Relaxed structures: Cmcm YGe3(010) on Pmn21 Te2SO7(010)

5 cells of YGe3(010) on 2 of Te2SO7(010), with [10-2] along [100]; the film is strained by +3.9% and +0.5% in the plane and −1.2% along its normal. The learned potential PET-MAD placed the film on the substrate, for up to three pairs of terminations. DFT then relaxed up to 6 Å on each side of the interface, with the rest of the substrate held and the rest of the film rigid, and the same atoms of each slab alone.

The interface (60 Ge, 84 O, 12 S, 24 Te and 20 Y atoms), relaxed in r2SCAN+rVV10:
200
Lattice="0 8.8242 0 -9.1958 0 0 0 0 57.6" pbc="T T F"
O -8.877 4.415 7.273
O -4.279 4.415 7.273
S -4.868 4.416 8.561
S -0.27 4.416 8.561
O -5.733 3.195 8.776
O -1.135 3.195 8.776
O -5.73 5.638 8.778
O -1.132 5.638 8.778
O -8.465 4.413 9.691
O -3.867 4.413 9.691
Te -6.893 2.673 10.544
Te -2.295 2.673 10.544
Te -6.9 6.148 10.552
Te -2.302 6.148 10.552
O -5.221 1.97 11.16
O -0.623 1.97 11.16
O -6.379 4.411 11.214
O -1.781 4.411 11.214
O -5.231 6.855 11.166
O -0.633 6.855 11.166
O -7.51 2.403 12.468
O -2.912 2.403 12.468
O -7.518 6.41 12.474
O -2.92 6.41 12.474
O -8.683 8.822 12.504
O -4.085 8.822 12.504
Te -4.602 1.777 13.074
Te -0.004 1.777 13.074
Te -4.606 7.047 13.079
Te -0.009 7.047 13.079
O -9.06 4.412 14.071
O -4.462 4.412 14.071
O -6.175 0 14.201
O -1.577 0 14.201
O -8.094 1.22 14.991
O -3.496 1.22 14.991
O -8.094 7.604 14.991
O -3.496 7.604 14.991
S -7.258 0 15.196
S -2.66 0 15.196
S -4.959 4.412 15.442
S -0.361 4.412 15.442
O -5.795 3.192 15.647
O -1.197 3.192 15.647
O -5.795 5.632 15.647
O -1.197 5.632 15.647
O -8.473 4.412 16.438
O -3.876 4.412 16.438
O -6.761 0 16.567
O -2.163 0 16.567
Te -6.914 2.643 17.545
Te -2.316 2.643 17.545
Te -6.914 6.181 17.545
Te -2.316 6.181 17.545
O -5.194 2.091 18.13
O -0.596 2.091 18.13
O -5.194 6.733 18.13
O -0.596 6.733 18.13
O -6.479 4.412 18.154
O -1.881 4.412 18.154
O -8.778 0 19.415
O -4.18 0 19.415
O -7.493 2.321 19.439
O -2.895 2.321 19.439
O -7.493 6.503 19.439
O -2.895 6.503 19.439
Te -4.615 1.769 20.024
Te -0.017 1.769 20.024
Te -4.615 7.055 20.024
Te -0.017 7.055 20.024
O -9.06 4.412 21.002
O -4.462 4.412 21.002
O -6.175 0 21.131
O -1.577 0 21.131
O -8.094 1.22 21.922
O -3.496 1.22 21.922
O -8.094 7.604 21.922
O -3.496 7.604 21.922
S -7.258 0 22.127
S -2.66 0 22.127
S -4.959 4.412 22.373
S -0.361 4.412 22.373
O -5.795 3.192 22.578
O -1.197 3.192 22.578
O -5.795 5.632 22.578
O -1.197 5.632 22.578
O -8.473 4.412 23.368
O -3.876 4.412 23.368
O -6.765 8.812 23.506
O -2.144 8.801 23.478
Te -2.387 5.985 24.309
Te -6.894 6.213 24.327
Te -6.786 2.692 24.704
O -0.655 6.811 24.92
O -5.179 7.022 24.888
O -0.801 1.8 25.127
Te -2.686 2.365 25.056
O -6.322 4.56 25.082
O -1.934 4.396 25.16
O -5.263 2.124 25.522
O -3.195 0.361 25.751
O -7.558 6.529 26.271
O -3.009 6.609 26.417
Te -4.35 7.916 26.397
O -7.879 2.755 26.488
O -8.873 0.02 26.728
Te -0.111 7.013 26.702
O -2.339 2.569 26.93
Te -0.326 1.916 26.975
O -2.051 8.774 28.611
O -7.267 7.294 28.747
S -1.951 0.145 30.016
S -7.117 7.198 30.15
O -2.138 1.557 30.441
Te -5.59 2.674 30.385
O -5.817 6.567 30.616
O -0.584 8.553 30.561
O -8.169 6.303 30.791
O -2.901 8.038 30.757
O -7.046 8.559 30.807
Y -8.485 1.092 32.111
Y -2.979 2.871 32.127
Y -1.025 6.757 32.094
Y -4.867 8.226 32.099
Y -6.63 4.925 32.174
Ge -0.217 3.879 32.86
Ge -3.781 5.621 32.997
Ge -5.757 2.091 33.136
Ge -2.045 0.399 33.342
Ge -7.568 7.473 33.446
Ge -4.778 3.914 34.608
Ge -8.582 5.582 34.646
Ge -1.051 2.222 34.68
Ge -3.002 7.374 34.697
Ge -6.647 0.399 34.927
Y -3.869 1.264 35.647
Y -7.552 3.057 35.64
Y -2.043 4.782 35.635
Y -5.707 6.526 35.662
Y -0.24 8.308 35.683
Ge -2.042 0.381 37.848
Ge -5.721 2.146 37.848
Ge -0.203 3.91 37.848
Ge -3.881 5.675 37.848
Ge -7.56 7.44 37.848
Ge -8.482 1.26 37.897
Ge -2.965 3.025 37.897
Ge -6.643 4.79 37.897
Ge -1.126 6.554 37.897
Ge -4.804 8.319 37.897
Ge -2.035 0.374 40.313
Ge -5.713 2.139 40.313
Ge -0.196 3.904 40.313
Ge -3.874 5.668 40.313
Ge -7.552 7.433 40.313
Ge -8.478 1.26 40.362
Ge -2.96 3.025 40.362
Ge -6.638 4.789 40.362
Ge -1.121 6.554 40.362
Ge -4.799 8.319 40.362
Y -6.641 0.377 42.577
Y -1.123 2.142 42.577
Y -4.802 3.906 42.577
Y -8.48 5.671 42.577
Y -2.963 7.436 42.577
Ge -3.879 1.26 43.501
Ge -7.558 3.025 43.501
Ge -2.04 4.79 43.501
Ge -5.718 6.555 43.501
Ge -0.201 8.32 43.501
Ge -8.479 1.261 45.098
Ge -2.962 3.026 45.098
Ge -6.64 4.791 45.098
Ge -1.123 6.556 45.098
Ge -4.801 8.32 45.098
Y -2.043 0.377 46.026
Y -5.721 2.142 46.026
Y -0.203 3.907 46.026
Y -3.882 5.672 46.026
Y -7.56 7.436 46.026
Ge -6.626 0.378 48.312
Ge -3.897 1.249 48.264
Ge -1.109 2.143 48.312
Ge -7.575 3.014 48.264
Ge -4.787 3.907 48.312
Ge -2.057 4.779 48.264
Ge -8.466 5.672 48.312
Ge -5.736 6.543 48.264
Ge -2.948 7.437 48.312
Ge -0.218 8.308 48.264
Ge -6.634 0.359 50.799
Ge -3.869 1.244 50.765
Ge -1.117 2.124 50.799
Ge -7.547 3.009 50.765
Ge -4.795 3.889 50.799
Ge -2.03 4.773 50.765
Ge -8.473 5.654 50.799
Ge -5.708 6.538 50.765
Ge -2.956 7.419 50.799
Ge -0.19 8.303 50.765

The strained slab of Cmcm YGe3(010) alone (60 Ge and 20 Y atoms), relaxed in r2SCAN+rVV10:
80
Lattice="0 8.8242 0 -9.1958 0 0 0 0 32" pbc="T T F"
Y -8.366 1.215 6.84
Y -2.849 2.98 6.84
Y -6.527 4.745 6.84
Y -1.01 6.51 6.84
Y -4.688 8.274 6.84
Ge -1.929 0.333 7.344
Ge -5.607 2.098 7.344
Ge -0.089 3.863 7.343
Ge -3.768 5.627 7.344
Ge -7.446 7.392 7.344
Ge -6.527 0.332 9.058
Ge -1.009 2.097 9.058
Ge -4.688 3.862 9.059
Ge -8.366 5.627 9.058
Ge -2.849 7.391 9.059
Y -3.768 1.214 10.009
Y -7.447 2.979 10.009
Y -1.93 4.744 10.009
Y -5.608 6.509 10.009
Y -0.09 8.274 10.009
Ge -1.928 0.335 12.185
Ge -8.368 1.214 12.234
Ge -5.606 2.1 12.185
Ge -2.85 2.979 12.234
Ge -0.089 3.865 12.185
Ge -6.529 4.744 12.234
Ge -3.767 5.63 12.185
Ge -1.011 6.509 12.234
Ge -7.445 7.395 12.185
Ge -4.689 8.274 12.234
Ge -1.92 0.328 14.651
Ge -8.363 1.214 14.699
Ge -5.599 2.093 14.651
Ge -2.846 2.979 14.699
Ge -0.081 3.858 14.651
Ge -6.524 4.744 14.699
Ge -3.76 5.623 14.651
Ge -1.007 6.508 14.699
Ge -7.438 7.388 14.651
Ge -4.685 8.273 14.699
Y -6.527 0.331 16.914
Y -1.009 2.096 16.914
Y -4.687 3.861 16.914
Y -8.366 5.626 16.914
Y -2.848 7.391 16.914
Ge -3.765 1.215 17.838
Ge -7.443 2.98 17.838
Ge -1.926 4.745 17.838
Ge -5.604 6.509 17.838
Ge -0.087 8.274 17.838
Ge -8.365 1.216 19.435
Ge -2.848 2.98 19.435
Ge -6.526 4.745 19.435
Ge -1.008 6.51 19.435
Ge -4.687 8.275 19.435
Y -1.928 0.331 20.363
Y -5.607 2.096 20.363
Y -0.089 3.861 20.363
Y -3.767 5.626 20.363
Y -7.446 7.391 20.363
Ge -6.512 0.332 22.65
Ge -3.782 1.203 22.601
Ge -0.995 2.097 22.65
Ge -7.46 2.968 22.601
Ge -4.673 3.862 22.65
Ge -1.943 4.733 22.601
Ge -8.351 5.627 22.65
Ge -5.621 6.498 22.601
Ge -2.834 7.391 22.65
Ge -0.104 8.263 22.601
Ge -6.52 0.314 25.136
Ge -3.754 1.198 25.103
Ge -1.002 2.079 25.136
Ge -7.433 2.963 25.103
Ge -4.681 3.843 25.136
Ge -1.915 4.728 25.103
Ge -8.359 5.608 25.136
Ge -5.593 6.493 25.103
Ge -2.841 7.373 25.136
Ge -0.076 8.258 25.103

The interface (60 Ge, 84 O, 12 S, 24 Te and 20 Y atoms), relaxed in r2SCAN+rVV10:
200
Lattice="0 8.8242 0 -9.1958 0 0 0 0 57.6" pbc="T T F"
O -8.877 4.415 7.214
O -4.279 4.415 7.214
S -4.868 4.416 8.502
S -0.27 4.416 8.502
O -5.733 3.195 8.716
O -1.135 3.195 8.716
O -5.73 5.638 8.719
O -1.132 5.638 8.719
O -8.465 4.413 9.632
O -3.867 4.413 9.632
Te -6.893 2.673 10.485
Te -2.295 2.673 10.485
Te -6.9 6.148 10.493
Te -2.302 6.148 10.493
O -5.221 1.97 11.1
O -0.623 1.97 11.1
O -5.231 6.855 11.107
O -0.633 6.855 11.107
O -6.379 4.411 11.154
O -1.781 4.411 11.154
O -7.51 2.403 12.408
O -2.912 2.403 12.408
O -7.518 6.41 12.415
O -2.92 6.41 12.415
O -8.683 8.822 12.444
O -4.085 8.822 12.444
Te -4.602 1.777 13.015
Te -0.004 1.777 13.015
Te -4.606 7.047 13.02
Te -0.009 7.047 13.02
O -9.06 4.412 14.012
O -4.462 4.412 14.012
O -6.175 0 14.141
O -1.577 0 14.141
O -8.094 1.22 14.932
O -3.496 1.22 14.932
O -8.094 7.604 14.932
O -3.496 7.604 14.932
S -7.258 0 15.137
S -2.66 0 15.137
S -4.959 4.412 15.383
S -0.361 4.412 15.383
O -5.795 3.192 15.588
O -1.197 3.192 15.588
O -5.795 5.632 15.588
O -1.197 5.632 15.588
O -8.473 4.412 16.378
O -3.876 4.412 16.378
O -6.761 0 16.508
O -2.163 0 16.508
Te -6.914 2.643 17.485
Te -2.316 2.643 17.485
Te -6.914 6.181 17.485
Te -2.316 6.181 17.485
O -5.194 2.091 18.07
O -0.596 2.091 18.07
O -6.479 4.412 18.095
O -1.881 4.412 18.095
O -5.194 6.733 18.07
O -0.596 6.733 18.07
O -8.778 0 19.356
O -4.18 0 19.356
O -7.493 2.321 19.38
O -2.895 2.321 19.38
O -7.493 6.503 19.38
O -2.895 6.503 19.38
Te -4.615 1.769 19.965
Te -0.017 1.769 19.965
Te -4.615 7.055 19.965
Te -0.017 7.055 19.965
O -9.06 4.412 20.942
O -4.462 4.412 20.942
O -6.175 0 21.072
O -1.577 0 21.072
O -8.094 1.22 21.863
O -3.496 1.22 21.863
O -8.094 7.604 21.863
O -3.496 7.604 21.863
S -7.258 0 22.068
S -2.66 0 22.068
S -4.959 4.412 22.313
S -0.361 4.412 22.313
O -5.795 3.192 22.518
O -1.197 3.192 22.518
O -5.795 5.632 22.518
O -1.197 5.632 22.518
O -8.473 4.412 23.309
O -3.876 4.412 23.309
O -6.76 0.002 23.442
O -2.163 0.001 23.442
Te -6.916 2.64 24.423
Te -2.318 2.641 24.423
Te -6.921 6.181 24.421
Te -2.323 6.18 24.419
O -5.228 2.012 25.031
O -0.63 2.014 25.031
O -6.407 4.411 24.993
O -1.808 4.412 24.995
O -5.234 6.81 25.029
O -0.636 6.809 25.026
O -7.54 2.442 26.325
O -2.941 2.445 26.327
O -7.547 6.368 26.322
O -2.946 6.369 26.321
O -8.682 8.819 26.26
O -4.083 8.817 26.261
Te -4.604 1.726 26.923
Te -0.008 1.727 26.925
Te -4.61 7.084 26.923
Te -0.015 7.086 26.92
O -6.202 8.811 27.675
O -1.6 8.819 27.68
O -8.012 1.207 28.709
O -3.413 1.209 28.718
O -8.017 7.599 28.704
O -3.408 7.6 28.701
S -7.143 8.813 28.866
S -2.54 8.817 28.871
O -6.448 8.804 30.106
O -1.838 8.806 30.107
Ge -4.173 6.693 32.304
Ge -8.779 2.18 32.404
Ge -4.389 3.99 32.379
Ge -3.996 0.555 32.467
Ge -6.088 2.05 32.483
Ge -2.299 2.506 32.473
Ge -1.409 6.18 32.629
Ge -9.13 8.343 32.599
Ge -8.306 4.884 32.665
Ge -6.848 7.074 32.78
Ge -5.024 0.512 34.822
Ge -2.494 1.414 34.789
Ge -6.035 3.052 34.812
Ge -3.391 3.963 34.759
Ge -0.609 4.958 34.84
Ge -4.319 6.66 34.767
Ge -1.291 7.61 34.82
Ge -8.76 2.225 34.866
Ge -7.091 5.664 34.931
Ge -7.899 8.348 34.896
Y -6.975 1.33 37.112
Y -1.457 3.095 37.112
Y -5.136 4.86 37.112
Y -8.814 6.625 37.112
Y -3.296 8.389 37.112
Ge -0.535 0.449 38.037
Ge -4.213 2.214 38.037
Ge -7.891 3.978 38.037
Ge -2.374 5.743 38.037
Ge -6.052 7.508 38.037
Ge -5.135 0.45 39.633
Ge -8.813 2.214 39.633
Ge -3.296 3.979 39.633
Ge -6.974 5.744 39.633
Ge -1.457 7.509 39.633
Y -2.377 1.33 40.561
Y -6.055 3.095 40.561
Y -0.537 4.86 40.561
Y -4.216 6.625 40.561
Y -7.894 8.39 40.561
Ge -0.537 0.452 42.776
Ge -6.977 1.331 42.825
Ge -4.215 2.216 42.776
Ge -1.46 3.095 42.825
Ge -7.894 3.981 42.776
Ge -5.138 4.86 42.825
Ge -2.376 5.746 42.776
Ge -8.816 6.625 42.825
Ge -6.054 7.511 42.776
Ge -3.299 8.39 42.825
Ge -0.53 0.445 45.242
Ge -4.208 2.21 45.242
Ge -7.886 3.974 45.242
Ge -2.369 5.739 45.242
Ge -6.047 7.504 45.242
Ge -6.972 1.33 45.291
Ge -1.455 3.095 45.291
Ge -5.133 4.86 45.291
Ge -8.812 6.625 45.291
Ge -3.294 8.39 45.291
Y -5.136 0.448 47.47
Y -8.814 2.213 47.47
Y -3.296 3.977 47.47
Y -6.975 5.742 47.47
Y -1.457 7.507 47.47
Ge -2.374 1.335 48.43
Ge -6.052 3.1 48.43
Ge -0.535 4.865 48.43
Ge -4.213 6.629 48.43
Ge -7.891 8.394 48.43
Ge -6.975 1.331 50.162
Ge -1.458 3.096 50.162
Ge -5.136 4.861 50.162
Ge -8.815 6.626 50.162
Ge -3.297 8.391 50.162
Y -0.538 0.45 50.609
Y -4.216 2.215 50.609
Y -7.894 3.98 50.609
Y -2.377 5.745 50.609
Y -6.055 7.509 50.609

The strained slab of Cmcm YGe3(010) alone (60 Ge and 20 Y atoms), relaxed in r2SCAN+rVV10:
80
Lattice="0 8.8242 0 -9.1958 0 0 0 0 32" pbc="T T F"
Ge -5.064 0.327 6.918
Ge -2.259 1.24 6.878
Ge -8.731 2.1 6.922
Ge -5.929 3.008 6.878
Ge -3.197 3.866 6.918
Ge -0.443 4.742 6.875
Ge -6.873 5.645 6.916
Ge -4.158 6.511 6.874
Ge -1.355 7.428 6.913
Ge -7.818 8.286 6.877
Ge -2.295 1.231 9.337
Ge -5.96 2.988 9.341
Ge -0.449 4.757 9.339
Ge -4.116 6.513 9.336
Ge -7.804 8.285 9.34
Ge -5.046 0.344 9.392
Ge -8.711 2.106 9.394
Ge -3.202 3.874 9.394
Ge -6.895 5.635 9.39
Ge -1.374 7.393 9.389
Y -6.883 1.225 11.634
Y -1.366 2.99 11.634
Y -5.044 4.754 11.634
Y -8.722 6.519 11.634
Y -3.205 8.284 11.634
Ge -0.443 0.344 12.558
Ge -4.122 2.108 12.558
Ge -7.8 3.873 12.558
Ge -2.282 5.638 12.558
Ge -5.961 7.403 12.558
Ge -5.043 0.344 14.155
Ge -8.722 2.109 14.155
Ge -3.204 3.874 14.155
Ge -6.883 5.639 14.155
Ge -1.365 7.404 14.155
Y -2.285 1.225 15.083
Y -5.963 2.99 15.083
Y -0.446 4.755 15.083
Y -4.124 6.519 15.083
Y -7.802 8.284 15.083
Ge -0.445 0.346 17.298
Ge -6.885 1.225 17.347
Ge -4.124 2.111 17.298
Ge -1.368 2.99 17.347
Ge -7.802 3.876 17.298
Ge -5.046 4.755 17.347
Ge -2.284 5.641 17.298
Ge -8.725 6.52 17.347
Ge -5.963 7.406 17.298
Ge -3.207 8.285 17.347
Ge -0.438 0.34 19.764
Ge -6.881 1.225 19.813
Ge -4.116 2.104 19.764
Ge -1.363 2.99 19.813
Ge -7.795 3.869 19.764
Ge -5.042 4.755 19.813
Ge -2.277 5.634 19.764
Ge -8.72 6.52 19.813
Ge -5.955 7.399 19.764
Ge -3.202 8.284 19.813
Y -5.044 0.343 21.992
Y -8.722 2.107 21.992
Y -3.205 3.872 21.992
Y -6.883 5.637 21.992
Y -1.366 7.402 21.992
Ge -2.282 1.23 22.952
Ge -5.961 2.994 22.952
Ge -0.443 4.759 22.952
Ge -4.122 6.524 22.952
Ge -7.8 8.289 22.952
Ge -6.884 1.226 24.684
Ge -1.366 2.991 24.684
Ge -5.045 4.756 24.684
Ge -8.723 6.521 24.684
Ge -3.205 8.285 24.684
Y -0.446 0.345 25.131
Y -4.124 2.11 25.131
Y -7.803 3.874 25.131
Y -2.285 5.639 25.131
Y -5.963 7.404 25.131

The interface (60 Ge, 84 O, 12 S, 24 Te and 20 Y atoms), relaxed in r2SCAN+rVV10:
200
Lattice="0 8.8242 0 -9.1958 0 0 0 0 57.6" pbc="T T F"
O -8.877 4.415 6.981
O -4.279 4.415 6.981
S -4.868 4.416 8.268
S -0.27 4.416 8.268
O -5.733 3.195 8.483
O -1.135 3.195 8.483
O -5.73 5.638 8.485
O -1.132 5.638 8.485
O -8.465 4.413 9.399
O -3.867 4.413 9.399
Te -6.893 2.673 10.252
Te -2.295 2.673 10.252
Te -6.9 6.148 10.26
Te -2.302 6.148 10.26
O -5.221 1.97 10.867
O -0.623 1.97 10.867
O -6.379 4.411 10.921
O -1.781 4.411 10.921
O -5.231 6.855 10.874
O -0.633 6.855 10.874
O -7.51 2.403 12.175
O -2.912 2.403 12.175
O -7.518 6.41 12.181
O -2.92 6.41 12.181
O -8.683 8.822 12.211
O -4.085 8.822 12.211
Te -4.602 1.777 12.781
Te -0.004 1.777 12.781
Te -4.606 7.047 12.787
Te -0.009 7.047 12.787
O -9.06 4.412 13.778
O -4.462 4.412 13.778
O -6.175 0 13.908
O -1.577 0 13.908
O -8.094 1.22 14.699
O -3.496 1.22 14.699
O -8.094 7.604 14.699
O -3.496 7.604 14.699
S -7.258 0 14.904
S -2.66 0 14.904
S -4.959 4.412 15.149
S -0.361 4.412 15.149
O -5.795 3.192 15.354
O -1.197 3.192 15.354
O -5.795 5.632 15.354
O -1.197 5.632 15.354
O -8.473 4.412 16.145
O -3.876 4.412 16.145
O -6.761 0 16.274
O -2.163 0 16.274
Te -6.914 2.643 17.252
Te -2.316 2.643 17.252
Te -6.914 6.181 17.252
Te -2.316 6.181 17.252
O -5.194 2.091 17.837
O -0.596 2.091 17.837
O -5.194 6.733 17.837
O -0.596 6.733 17.837
O -6.479 4.412 17.861
O -1.881 4.412 17.861
O -8.778 0 19.122
O -4.18 0 19.122
O -7.493 2.321 19.146
O -2.895 2.321 19.146
O -7.493 6.503 19.146
O -2.895 6.503 19.146
Te -4.615 1.769 19.731
Te -0.017 1.769 19.731
Te -4.615 7.055 19.731
Te -0.017 7.055 19.731
O -9.06 4.412 20.709
O -4.462 4.412 20.709
O -6.175 0 20.838
O -1.577 0 20.838
O -8.094 1.22 21.629
O -3.496 1.22 21.629
O -8.094 7.604 21.629
O -3.496 7.604 21.629
S -7.258 0 21.834
S -2.66 0 21.834
S -4.959 4.412 22.08
S -0.361 4.412 22.08
O -5.795 3.192 22.285
O -1.197 3.192 22.285
O -5.795 5.632 22.285
O -1.197 5.632 22.285
O -8.473 4.412 23.076
O -3.876 4.412 23.076
O -6.761 0.002 23.209
O -2.161 8.822 23.208
Te -6.904 2.623 24.161
Te -2.322 2.652 24.191
Te -6.91 6.163 24.229
Te -2.312 6.189 24.183
O -5.216 1.982 24.749
O -0.636 2.036 24.817
O -6.393 4.388 24.771
O -1.816 4.419 24.764
O -0.611 6.791 24.764
O -5.239 6.799 24.87
O -8.768 8.806 26.015
O -4.002 0.003 26.053
O -7.506 2.394 26.067
O -2.957 2.482 26.086
O -7.598 6.308 26.107
O -2.882 6.426 26.101
Te -9.178 1.733 26.695
Te -4.612 1.731 26.663
Te -4.552 7.107 26.745
Te -0.053 7.065 26.685
O -6.203 8.734 27.289
O -1.524 0.098 27.737
O -7.9 1.155 28.418
O -7.995 7.549 28.411
O -3.488 1.33 28.454
S -7.081 8.73 28.531
O -3.426 7.718 28.561
S -2.611 0.143 28.776
O -6.31 8.671 29.726
O -2.122 0.265 30.108
Ge -0.927 6.395 30.941
Ge -5.516 2.867 31.128
Ge -5.722 5.512 31.209
Ge -8.018 1.876 31.393
Ge -8.959 4.316 31.668
Ge -3.319 6.506 31.944
Ge -7.827 6.444 32.549
Ge -3.907 4.182 32.636
Ge -6.023 0.8 32.7
Ge -1 2.484 32.759
Y -8.83 0.096 34.063
Y -7.006 3.628 34.052
Y -1.491 5.322 34.146
Y -5.2 7.107 34.134
Y -3.406 1.792 34.233
Ge -2.388 8.009 34.956
Ge -4.299 4.483 35.147
Ge -7.954 6.249 35.118
Ge -6.163 0.992 35.171
Ge -0.544 2.7 35.197
Ge -1.511 0.961 36.658
Ge -5.189 2.726 36.658
Ge -8.867 4.491 36.658
Ge -3.35 6.256 36.658
Ge -7.028 8.021 36.658
Y -4.27 0.077 37.587
Y -7.948 1.842 37.587
Y -2.431 3.607 37.587
Y -6.109 5.372 37.587
Y -0.592 7.136 37.587
Ge -6.108 0.963 39.801
Ge -0.591 2.728 39.801
Ge -4.269 4.493 39.801
Ge -7.948 6.258 39.801
Ge -2.43 8.023 39.801
Ge -8.87 0.077 39.85
Ge -3.353 1.842 39.85
Ge -7.031 3.607 39.85
Ge -1.514 5.372 39.85
Ge -5.192 7.137 39.85
Ge -8.866 0.077 42.316
Ge -6.101 0.956 42.267
Ge -3.348 1.842 42.316
Ge -0.584 2.721 42.267
Ge -7.026 3.607 42.316
Ge -4.262 4.486 42.267
Ge -1.509 5.372 42.316
Ge -7.94 6.251 42.267
Ge -5.187 7.137 42.316
Ge -2.423 8.016 42.267
Y -1.511 0.959 44.531
Y -5.19 2.724 44.531
Y -8.868 4.489 44.531
Y -3.351 6.254 44.531
Y -7.029 8.019 44.531
Ge -4.267 0.078 45.455
Ge -7.946 1.843 45.455
Ge -2.428 3.608 45.455
Ge -6.106 5.373 45.455
Ge -0.589 7.137 45.455
Ge -8.828 0.056 46.973
Ge -3.31 1.821 46.973
Ge -6.988 3.586 46.973
Ge -1.471 5.351 46.973
Ge -5.149 7.115 46.973
Y -6.123 0.956 48.066
Y -0.606 2.721 48.066
Y -4.284 4.486 48.066
Y -7.962 6.25 48.066
Y -2.445 8.015 48.066
Ge -9.082 0.16 49.439
Ge -3.565 1.925 49.439
Ge -7.243 3.69 49.439
Ge -1.726 5.455 49.439
Ge -5.404 7.22 49.439
Ge -7.748 1.713 50.76
Ge -2.23 3.478 50.76
Ge -5.908 5.243 50.76
Ge -0.391 7.008 50.76
Ge -4.069 8.773 50.76

The strained slab of Cmcm YGe3(010) alone (60 Ge and 20 Y atoms), relaxed in r2SCAN+rVV10:
80
Lattice="0 8.8242 0 -9.1958 0 0 0 0 33.6" pbc="T T F"
Ge -6.428 5.325 7.05
Ge -8.252 1.983 7.085
Ge -2.27 3.562 7.052
Ge -0.44 6.909 7.083
Ge -8.942 4.445 7.934
Ge -1.317 1.462 8.081
Ge -7.374 7.428 8.08
Ge -6.217 0.967 8.309
Ge -2.477 7.92 8.31
Ge -4.35 4.439 8.389
Y -3.512 1.792 9.886
Y -7.085 3.539 9.943
Y -1.606 5.346 9.941
Y -5.182 7.092 9.889
Y -8.944 0.031 10.028
Ge -0.671 2.685 10.794
Ge -8.018 6.2 10.793
Ge -6.184 0.892 10.927
Ge -4.344 4.442 10.917
Ge -2.506 7.993 10.926
Ge -1.586 0.913 12.441
Ge -5.264 2.678 12.441
Ge -8.942 4.443 12.441
Ge -3.425 6.208 12.441
Ge -7.103 7.973 12.441
Y -4.345 0.029 13.369
Y -8.023 1.794 13.369
Y -2.506 3.559 13.369
Y -6.184 5.324 13.369
Y -0.666 7.088 13.369
Ge -8.945 0.029 15.633
Ge -6.183 0.915 15.584
Ge -3.428 1.794 15.633
Ge -0.666 2.68 15.584
Ge -7.106 3.559 15.633
Ge -4.344 4.445 15.584
Ge -1.589 5.324 15.633
Ge -8.023 6.21 15.584
Ge -5.267 7.089 15.633
Ge -2.505 7.975 15.584
Ge -6.176 0.908 18.05
Ge -0.659 2.673 18.05
Ge -4.337 4.438 18.05
Ge -8.015 6.203 18.05
Ge -2.498 7.968 18.05
Ge -8.941 0.029 18.098
Ge -3.423 1.794 18.098
Ge -7.101 3.559 18.098
Ge -1.584 5.324 18.098
Ge -5.262 7.089 18.098
Y -1.586 0.911 20.313
Y -5.265 2.676 20.313
Y -8.943 4.441 20.313
Y -3.425 6.206 20.313
Y -7.104 7.971 20.313
Ge -4.342 0.03 21.238
Ge -8.021 1.795 21.238
Ge -2.503 3.56 21.238
Ge -6.181 5.325 21.238
Ge -0.664 7.089 21.238
Ge -8.902 0.008 22.756
Ge -3.385 1.773 22.756
Ge -7.063 3.538 22.756
Ge -1.546 5.303 22.756
Ge -5.224 7.067 22.756
Y -6.198 0.908 23.849
Y -0.681 2.673 23.849
Y -4.359 4.438 23.849
Y -8.037 6.202 23.849
Y -2.52 7.967 23.849
Ge -9.157 0.112 25.221
Ge -3.64 1.877 25.221
Ge -7.318 3.642 25.221
Ge -1.801 5.407 25.221
Ge -5.479 7.172 25.221
Ge -7.822 1.665 26.542
Ge -2.305 3.43 26.542
Ge -5.983 5.195 26.542
Ge -0.466 6.96 26.542
Ge -4.144 8.725 26.542
